Relaxed structures: AlN

In AlN, one Al atom in 27 was replaced by Ni, Sb or Te. All runs used one cell of 54 atoms, in which the atoms and the lattice relaxed.

AlN (F-43m), relaxed in CAM-B3LYP:
{"group": "F-43m", "cell": {"a": 4.358}, "sites": [["Al", "4a", 0, 0, 0], ["N", "4d", 0.25, 0.25, 0.75]]}

Ni substituting for Al in AlN (F-43m), 1 in 27, spin-polarized, relaxed in r2SCAN:
{"group": "F-43m", "cell": {"a": 13.119}, "sites": [["Al", "16e", 0.1667, 0.1667, 0.6667], ["Al", "16e", "1/6", "1/6", "1/3"], ["Al", "24f", 0, 0, 0.3333], ["Al", "48h", 0.0006, 0.1669, 0.8331], ["N", "4d", 0.25, 0.25, 0.75], ["N", "16e", 0.0833, 0.0833, 0.4167], ["N", "16e", 0.0854, 0.0854, 0.0854], ["N", "24g", 0.0833, 0.25, 0.25], ["N", "48h", 0.0834, 0.0834, 0.7499], ["Ni", "4a", 0, 0, 0]]}

Ni substituting for Al in AlN (F-43m), 1 in 27, spin-polarized, relaxed in PBEsol:
{"group": "F-43m", "cell": {"a": 13.138}, "sites": [["Al", "16e", 0.1666, 0.1666, 0.3334], ["Al", "16e", 0.1667, 0.1667, 0.6667], ["Al", "24f", 0, 0, 0.3333], ["Al", "48h", 0.0007, 0.1668, 0.8332], ["N", "4d", 0.25, 0.25, 0.75], ["N", "16e", 0.0833, 0.0833, 0.4167], ["N", "16e", 0.085, 0.085, 0.085], ["N", "24g", 0.0832, 0.25, 0.25], ["N", "48h", 0.0834, 0.0834, 0.7498], ["Ni", "4a", 0, 0, 0]]}

Ni substituting for Al in AlN (F-43m), 1 in 27, spin-polarized, relaxed in r2SCAN+rVV10:
{"group": "F-43m", "cell": {"a": 13.104}, "sites": [["Al", "16e", 0.1667, 0.1667, 0.6667], ["Al", "16e", "1/6", "1/6", "1/3"], ["Al", "24f", 0, 0, 0.3333], ["Al", "48h", 0.0006, 0.1669, 0.8331], ["N", "4d", 0.25, 0.25, 0.75], ["N", "16e", 0.0833, 0.0833, 0.4167], ["N", "16e", 0.0854, 0.0854, 0.0854], ["N", "24g", 0.0833, 0.25, 0.25], ["N", "48h", 0.0834, 0.0834, 0.7499], ["Ni", "4a", 0, 0, 0]]}

Ni substituting for Al in AlN (F-43m), 1 in 27, spin-polarized, relaxed in CAM-B3LYP:
{"group": "F-43m", "cell": {"a": 13.085}, "sites": [["Al", "16e", 0.1667, 0.1667, 0.6667], ["Al", "16e", 0.1667, 0.1667, 0.3333], ["Al", "24f", 0, 0, 0.3333], ["Al", "48h", 0.0005, 0.1669, 0.8331], ["N", "4d", 0.25, 0.25, 0.75], ["N", "16e", 0.0833, 0.0833, 0.4167], ["N", "16e", 0.0853, 0.0853, 0.0853], ["N", "24g", 0.0833, 0.25, 0.25], ["N", "48h", 0.0834, 0.0834, 0.7499], ["Ni", "4a", 0, 0, 0]]}

Ni substituting for Al in AlN (F-43m), 1 in 27, spin-polarized, relaxed in HSE06:
{"group": "F-43m", "cell": {"a": 13.105}, "sites": [["Al", "16e", 0.1667, 0.1667, 0.6667], ["Al", "16e", 0.1667, 0.1667, 0.3333], ["Al", "24f", 0, 0, 0.3333], ["Al", "48h", 0.0005, 0.1669, 0.8331], ["N", "4d", 0.25, 0.25, 0.75], ["N", "16e", 0.0833, 0.0833, 0.4167], ["N", "16e", 0.0851, 0.0851, 0.0851], ["N", "24g", 0.0833, 0.25, 0.25], ["N", "48h", 0.0834, 0.0834, 0.7499], ["Ni", "4a", 0, 0, 0]]}

Sb substituting for Al in AlN (F-43m), 1 in 27, spin-polarized, relaxed in r2SCAN:
{"group": "F-43m", "cell": {"a": 13.224}, "sites": [["Al", "16e", 0.1667, 0.1667, 0.6667], ["Al", "16e", 0.167, 0.167, 0.333], ["Al", "24f", 0, 0, 0.3333], ["Al", "48h", 0.0004, 0.1693, 0.1693], ["N", "4d", 0.25, 0.25, 0.75], ["N", "16e", 0.0834, 0.0834, 0.4166], ["N", "16e", 0.0957, 0.0957, 0.0957], ["N", "24g", 0.0837, 0.25, 0.25], ["N", "48h", 0.0835, 0.0835, 0.7502], ["Sb", "4a", 0, 0, 0]]}

Sb substituting for Al in AlN (F-43m), 1 in 27, spin-polarized, relaxed in PBEsol:
{"group": "F-43m", "cell": {"a": 13.232}, "sites": [["Al", "16e", 0.1667, 0.1667, 0.6667], ["Al", "16e", 0.1669, 0.1669, 0.3331], ["Al", "24f", 0, 0, 0.3335], ["Al", "48h", 0.0003, 0.1694, 0.8306], ["N", "4d", 0.25, 0.25, 0.75], ["N", "16e", 0.0834, 0.0834, 0.4166], ["N", "16e", 0.0943, 0.0943, 0.0943], ["N", "24g", 0.0838, 0.25, 0.25], ["N", "48h", 0.0834, 0.0834, 0.7501], ["Sb", "4a", 0, 0, 0]]}

Sb substituting for Al in AlN (F-43m), 1 in 27, spin-polarized, relaxed in r2SCAN+rVV10:
{"group": "F-43m", "cell": {"a": 13.208}, "sites": [["Al", "16e", 0.1667, 0.1667, 0.6667], ["Al", "16e", 0.167, 0.167, 0.333], ["Al", "24f", 0, 0, 0.3333], ["Al", "48h", 0.0003, 0.1693, 0.1693], ["N", "4d", 0.25, 0.25, 0.75], ["N", "16e", 0.0834, 0.0834, 0.4166], ["N", "16e", 0.0957, 0.0957, 0.0957], ["N", "24g", 0.0837, 0.25, 0.25], ["N", "48h", 0.0835, 0.0835, 0.7502], ["Sb", "4a", 0, 0, 0]]}

Te substituting for Al in AlN (F-43m), 1 in 27, spin-polarized, relaxed in r2SCAN:
{"group": "F-43m", "cell": {"a": 13.221}, "sites": [["Al", "16e", 0.1666, 0.1666, 0.6666], ["Al", "16e", 0.1669, 0.1669, 0.3331], ["Al", "24f", 0, 0, 0.3335], ["Al", "48h", 0.0004, 0.1695, 0.8305], ["N", "4d", 0.25, 0.25, 0.75], ["N", "16e", 0.0834, 0.0834, 0.4166], ["N", "16e", 0.0962, 0.0962, 0.0962], ["N", "24g", 0.0836, 0.25, 0.25], ["N", "48h", 0.0835, 0.0835, 0.7499], ["Te", "4a", 0, 0, 0]]}

Te substituting for Al in AlN (F-43m), 1 in 27, spin-polarized, relaxed in PBEsol:
{"group": "F-43m", "cell": {"a": 13.237}, "sites": [["Al", "16e", 0.1666, 0.1666, 0.6666], ["Al", "16e", 0.1669, 0.1669, 0.3331], ["Al", "24f", 0, 0, 0.3336], ["Al", "48h", 0.0006, 0.1696, 0.8304], ["N", "4d", 0.25, 0.25, 0.75], ["N", "16e", 0.0835, 0.0835, 0.4165], ["N", "16e", 0.0955, 0.0955, 0.0955], ["N", "24g", 0.0837, 0.25, 0.25], ["N", "48h", 0.0834, 0.0834, 0.75], ["Te", "4a", 0, 0, 0]]}

Te substituting for Al in AlN (F-43m), 1 in 27, spin-polarized, relaxed in r2SCAN+rVV10:
{"group": "F-43m", "cell": {"a": 13.205}, "sites": [["Al", "16e", 0.1666, 0.1666, 0.6666], ["Al", "16e", 0.1669, 0.1669, 0.3331], ["Al", "24f", 0, 0, 0.3335], ["Al", "48h", 0.0005, 0.1695, 0.8305], ["N", "4d", 0.25, 0.25, 0.75], ["N", "16e", 0.0835, 0.0835, 0.4165], ["N", "16e", 0.0961, 0.0961, 0.0961], ["N", "24g", 0.0836, 0.25, 0.25], ["N", "48h", 0.0834, 0.0834, 0.75], ["Te", "4a", 0, 0, 0]]}
